Relaxed point defects in Pd4GaGe3 (Pm)

Each is one defect in a periodic cell, named by the atoms that it adds and removes. Nearby atoms may have rearranged, and its site needn't be the most stable one. Unless it was free, the lattice is the bulk crystal's, which may come from another functional.

One Pd vacancy (Ga6Ge18Pd23), relaxed in r2SCAN:
47
Lattice="5.7766 3.4609 6.3784 5.8071 -3.4609 -6.3661 0.0153 6.9217 -6.3722" pbc="T T T"
Pd 5.835 3.439 -11.528
Ga 6.895 3.457 -9.085
Pd 2.915 5.199 -8.304
Pd 8.704 5.19 -8.296
Pd 5.782 -1.78 -7.59
Pd 5.773 1.736 -7.569
Pd 5.781 5.197 -7.582
Ge 3.98 3.468 -6.822
Ge 1.719 5.19 -5.997
Ge 7.639 1.744 -5.902
Ge 7.609 5.206 -5.88
Pd 5.819 0.014 -5.162
Pd 5.818 3.453 -5.145
Pd 5.809 6.937 -5.14
Pd 2.922 -0.008 -4.416
Pd 8.738 -0.018 -4.416
Pd 2.917 3.488 -4.422
Pd 8.734 3.476 -4.408
Pd 2.93 6.902 -4.424
Pd 8.728 6.937 -4.404
Ge 4.753 -1.72 -3.636
Ge 4.73 1.734 -3.625
Ge 4.74 5.193 -3.634
Ge 10.533 5.195 -3.61
Ga 6.881 0.002 -2.722
Ga 1.085 3.454 -2.705
Ga 6.885 3.469 -2.699
Ga 6.857 7.051 -2.661
Pd 2.869 1.702 -1.962
Pd 8.683 1.716 -1.956
Pd 2.889 5.195 -1.956
Pd 8.663 5.216 -1.944
Pd 5.757 1.724 -1.205
Pd 5.769 5.245 -1.223
Ge 9.811 -0.039 -0.492
Ge 3.97 3.454 -0.484
Ge 9.76 3.458 -0.478
Ge 4.014 6.956 -0.498
Ge 3.968 0.006 -0.446
Ge 1.802 1.713 0.465
Ge 7.613 1.718 0.456
Ge 7.588 5.199 0.482
Pd 5.794 3.452 1.208
Pd 5.799 6.939 1.219
Ge 4.73 5.18 2.738
Ge 4.758 1.734 2.824
Ga 6.831 3.333 3.708

One Ga vacancy (Ga5Ge18Pd24), relaxed in r2SCAN:
47
Lattice="5.7766 3.4609 6.3784 5.8071 -3.4609 -6.3661 0.0153 6.9217 -6.3722" pbc="T T T"
Pd 5.783 3.454 -11.546
Pd 2.914 5.19 -8.338
Pd 8.659 5.192 -8.329
Pd 5.775 -1.745 -7.594
Pd 5.747 1.801 -7.579
Pd 5.737 5.151 -7.574
Ge 3.962 3.467 -6.824
Ge 7.599 1.759 -5.919
Ge 1.802 5.213 -5.894
Ge 7.612 5.175 -5.939
Pd 5.83 6.932 -5.159
Pd 5.813 -0.01 -5.14
Pd 5.807 3.481 -5.142
Pd 2.969 -0.014 -4.42
Pd 8.696 0.006 -4.418
Pd 2.911 3.481 -4.412
Pd 8.751 3.489 -4.416
Pd 2.902 6.922 -4.44
Pd 8.73 6.905 -4.424
Ge 4.816 -1.796 -3.586
Ge 4.752 1.737 -3.618
Ge 4.722 5.225 -3.611
Ge 10.604 5.243 -3.585
Ga 6.86 -0.029 -2.686
Ga 1.062 3.511 -2.702
Ga 6.879 3.485 -2.736
Ga 6.882 6.913 -2.724
Pd 2.88 1.728 -1.952
Pd 8.674 1.753 -1.956
Pd 8.693 5.191 -1.953
Pd 2.864 5.18 -1.943
Pd 5.757 1.762 -1.203
Pd 5.77 5.186 -1.195
Pd 5.765 8.644 -1.215
Ge 3.982 -0.004 -0.469
Ge 9.739 -0.013 -0.496
Ge 3.94 3.475 -0.472
Ge 9.797 3.477 -0.48
Ge 3.942 6.926 -0.516
Ge 1.779 1.709 0.487
Ge 7.606 1.729 0.478
Ge 7.594 5.187 0.495
Pd 5.781 3.448 1.223
Pd 5.776 6.932 1.209
Ge 4.7 1.71 2.75
Ge 4.732 5.201 2.739
Ga 6.867 3.443 3.637

One Ge vacancy (Ga6Ge17Pd24), relaxed in r2SCAN:
47
Lattice="5.7766 3.4609 6.3784 5.8071 -3.4609 -6.3661 0.0153 6.9217 -6.3722" pbc="T T T"
Pd 5.797 3.439 -11.537
Ga 6.86 3.456 -9.123
Pd 8.655 5.111 -8.326
Pd 2.91 5.191 -8.343
Pd 5.76 -1.738 -7.59
Pd 5.781 1.736 -7.576
Pd 5.786 5.187 -7.576
Ge 3.983 3.477 -6.824
Ge 7.683 1.806 -5.949
Ge 7.69 5.126 -5.945
Ge 1.796 5.153 -5.915
Pd 5.844 0.029 -5.159
Pd 5.839 6.881 -5.155
Pd 5.813 3.491 -5.126
Pd 2.931 0.006 -4.427
Pd 8.72 0.012 -4.434
Pd 2.955 3.448 -4.41
Pd 8.68 3.461 -4.38
Pd 2.926 6.904 -4.433
Pd 8.707 6.919 -4.403
Ge 4.751 -1.726 -3.644
Ge 4.759 1.74 -3.621
Ge 4.74 5.223 -3.57
Ge 10.508 5.163 -3.632
Ga 6.906 -0.017 -2.707
Ga 1.103 3.461 -2.717
Ga 6.87 3.464 -2.679
Ga 6.849 6.92 -2.672
Pd 2.883 1.703 -1.958
Pd 2.839 5.249 -1.961
Pd 8.675 1.726 -1.923
Pd 8.681 5.215 -1.934
Pd 5.749 1.712 -1.201
Pd 5.736 5.171 -1.2
Pd 5.747 8.679 -1.223
Ge 9.729 -0.085 -0.485
Ge 3.966 -0.022 -0.455
Ge 3.945 3.518 -0.506
Ge 9.759 3.478 -0.456
Ge 1.8 1.729 0.458
Ge 7.589 1.715 0.482
Ge 7.565 5.206 0.481
Pd 5.759 3.448 1.229
Pd 5.769 6.917 1.256
Ge 4.697 5.209 2.73
Ge 4.713 1.689 2.776
Ga 6.843 3.453 3.644
